Relaxed surfaces of MgBeSn2P4 (I-4)

Miller indices refer to the conventional cell with roughly a = 5.6 Å, c = 11.4 Å. A slab's termination, or an adsorbate's site, needn't be the most stable one. Unless it was free, the lattice is the bulk crystal's, which may come from another functional.

A (100) slab with H added as an adsorbate (3 Be, 1 H, 3 Mg, 12 P and 6 Sn atoms, net moment 1 μB), relaxed in RPBE with the first 14 atoms held:
25
Lattice="5.6896 0 0 0 11.508 0 0 0 23.1576" pbc="T T F"
P 3.832 3.382 5.84
P 2.265 1.858 5.97
Sn 0.107 2.694 7.539
Mg 3.252 5.23 7.505
Sn 3.389 11.347 7.502
Be 5.257 9.272 8.111
P 4.341 7.388 8.629
P 1.389 10.059 8.714
P 1.519 4.329 9.052
P 4.135 1.593 9.212
Mg 0 0.029 10.329
Be 2.845 3.009 10.329
Sn 0 5.922 10.329
Sn 2.845 8.654 10.329
P 1.633 1.555 11.555
P 4.17 4.372 11.582
P 4.308 10.039 11.928
P 1.304 7.354 11.995
Be 5.139 8.248 12.689
Sn 0.203 3.041 13.081
Mg 3.077 5.904 13.245
H 4.421 7.325 13.546
Sn 2.464 11.456 13.472
P 3.687 2.267 14.407
P 2.27 3.833 14.666

A (100) slab with H added as an adsorbate (3 Be, 1 H, 3 Mg, 12 P and 6 Sn atoms, net moment 0.2 μB), relaxed in RPBE with the first 14 atoms held:
25
Lattice="5.6896 0 0 0 11.508 0 0 0 23.1576" pbc="T T F"
P 3.832 3.382 5.84
P 2.265 1.858 5.97
Sn 0.107 2.694 7.539
Mg 3.252 5.23 7.505
Sn 3.389 11.347 7.502
Be 5.257 9.272 8.111
P 4.341 7.388 8.629
P 1.389 10.059 8.714
P 1.519 4.329 9.052
P 4.135 1.593 9.212
Mg 0 0.029 10.329
Be 2.845 3.009 10.329
Sn 0 5.922 10.329
Sn 2.845 8.654 10.329
P 1.576 1.582 11.555
P 4.172 4.357 11.594
P 4.233 10.081 11.933
P 1.316 7.399 11.993
Be 0.345 9.228 12.442
Sn 0.032 2.905 13.139
Mg 2.541 5.432 13.132
Sn 2.176 11.189 13.254
P 3.4 2.147 14.418
P 1.893 3.726 14.885
H 3.912 2.059 15.756

A (100) slab with H added as an adsorbate (3 Be, 1 H, 3 Mg, 12 P and 6 Sn atoms), relaxed in RPBE with the first 14 atoms held:
25
Lattice="5.6896 0 0 0 11.508 0 0 0 23.1576" pbc="T T F"
P 3.832 3.382 5.84
P 2.265 1.858 5.97
Sn 0.107 2.694 7.539
Mg 3.252 5.23 7.505
Sn 3.389 11.347 7.502
Be 5.257 9.272 8.111
P 4.341 7.388 8.629
P 1.389 10.059 8.714
P 1.519 4.329 9.052
P 4.135 1.593 9.212
Mg 0 0.029 10.329
Be 2.845 3.009 10.329
Sn 0 5.922 10.329
Sn 2.845 8.654 10.329
P 4.07 4.37 11.534
P 1.593 1.638 11.555
P 4.294 10.056 11.914
P 1.37 7.346 12.032
Be 0.353 9.151 12.473
Sn 0.083 3.084 13.063
Mg 2.341 5.112 13.2
Sn 2.355 11.336 13.249
P 4.104 1.708 14.619
P 3.066 3.496 15.164
H 2.005 2.967 15.969

A (100) slab with H added as an adsorbate (3 Be, 1 H, 3 Mg, 12 P and 6 Sn atoms, net moment 0.3 μB), relaxed in RPBE with the first 14 atoms held:
25
Lattice="5.6896 0 0 0 11.508 0 0 0 23.1576" pbc="T T F"
P 3.832 3.382 5.84
P 2.265 1.858 5.97
Sn 0.107 2.694 7.539
Mg 3.252 5.23 7.505
Sn 3.389 11.347 7.502
Be 5.257 9.272 8.111
P 4.341 7.388 8.629
P 1.389 10.059 8.714
P 1.519 4.329 9.052
P 4.135 1.593 9.212
Mg 0 0.029 10.329
Be 2.845 3.009 10.329
Sn 0 5.922 10.329
Sn 2.845 8.654 10.329
P 1.579 1.588 11.576
P 4.174 4.35 11.574
P 4.285 10.039 11.909
P 1.33 7.359 11.985
Be 0.323 9.144 12.624
Sn 0.044 2.944 13.169
Mg 2.568 5.402 13.151
Sn 2.719 0.142 13.401
H 1.129 10.01 13.445
P 3.708 2.341 14.887
P 2.039 3.695 14.944

A (100) slab (3 Be, 3 Mg, 12 P and 6 Sn atoms), relaxed in RPBE with the first 14 atoms held:
24
Lattice="5.6896 0 0 0 11.508 0 0 0 23.1576" pbc="T T F"
P 3.832 3.382 5.84
P 2.265 1.858 5.97
Sn 0.107 2.694 7.539
Mg 3.252 5.23 7.505
Sn 3.389 11.347 7.502
Be 5.257 9.272 8.111
P 4.341 7.388 8.629
P 1.389 10.059 8.714
P 1.519 4.329 9.052
P 4.135 1.593 9.212
Mg 0 0.029 10.329
Be 2.845 3.009 10.329
Sn 0 5.922 10.329
Sn 2.845 8.654 10.329
P 1.557 1.592 11.447
P 4.171 4.329 11.606
P 4.299 10.06 11.944
P 1.35 7.386 12.028
Be 0.428 9.266 12.543
Sn 5.583 2.693 13.118
Mg 2.437 5.227 13.152
Sn 2.298 11.344 13.159
P 3.426 1.858 14.687
P 1.856 3.381 14.817
